Relaxed surfaces of BaMgPt2O6 (Cmcm)

Miller indices refer to the conventional cell with roughly a = 9.1 Å, b = 5.4 Å, c = 12.3 Å. A slab's termination, or an adsorbate's site, needn't be the most stable one. Unless it was free, the lattice is the bulk crystal's, which may come from another functional.

A (001) slab (4 Ba, 4 Mg, 24 O and 8 Pt atoms), relaxed in r2SCAN:
40
Lattice="5.3555 0 0 0 9.1413 0 0 0 28.0869" pbc="T T F"
Ba 3.478 0 8.32
O 1.765 2.946 9.916
O 4.565 4.571 9.883
O 1.765 6.196 9.916
O 1.747 0 10.027
O 4.431 1.508 9.962
O 4.431 7.634 9.962
Mg 2.691 4.571 10.759
Pt 0.018 3.049 10.925
Pt 0.018 6.092 10.925
Pt 2.667 1.542 11.026
Pt 2.667 7.6 11.026
Mg 5.338 0 11.133
O 3.598 3.063 11.949
O 0.892 4.571 11.902
O 3.598 6.078 11.949
O 3.53 0 12.093
O 0.93 1.583 12.053
O 0.93 7.558 12.053
Ba 4.488 4.571 13.952
Ba 1.81 0 14.135
O 3.607 2.988 16.034
O 0.852 4.571 15.994
O 3.607 6.154 16.034
O 0.92 1.508 16.138
O 0.92 7.634 16.138
O 3.569 0 16.185
Mg 2.661 4.571 16.954
Pt 5.345 3.029 17.061
Pt 5.345 6.112 17.061
Pt 2.696 1.522 17.162
Pt 2.696 7.62 17.162
Mg 0.013 0 17.328
O 1.753 3.063 18.125
O 4.425 4.571 18.06
O 1.753 6.078 18.125
O 1.887 0 18.204
O 4.443 1.625 18.171
O 4.443 7.516 18.171
Ba 0.8 4.571 19.767

A (001) slab (2 Ba, 2 Mg, 12 O and 4 Pt atoms), relaxed in r2SCAN with the first 7 atoms held:
20
Lattice="5.2973 0 0 -2.5901 4.6209 0 0 0 26.0473" pbc="T T F"
Mg 0 0 10.972
Pt 2.677 1.535 10.972
Pt 0.03 3.086 10.972
O 1.803 0.013 12.004
O -0.87 1.579 12.004
O 1.787 3.051 11.995
Ba 0.911 1.554 14.043
Ba 1.788 3.052 8.076
O 0.912 1.557 9.924
O 3.568 3.051 9.912
O 0.917 4.604 9.912
O 1.793 0.043 15.931
O -0.839 1.585 15.931
O 1.832 3.127 15.928
Pt 2.702 1.576 16.955
Pt 0.054 3.128 16.955
Mg 0.011 0.019 17.139
O 3.441 0.03 17.945
O 0.973 1.66 17.911
O -1.656 3.017 17.945
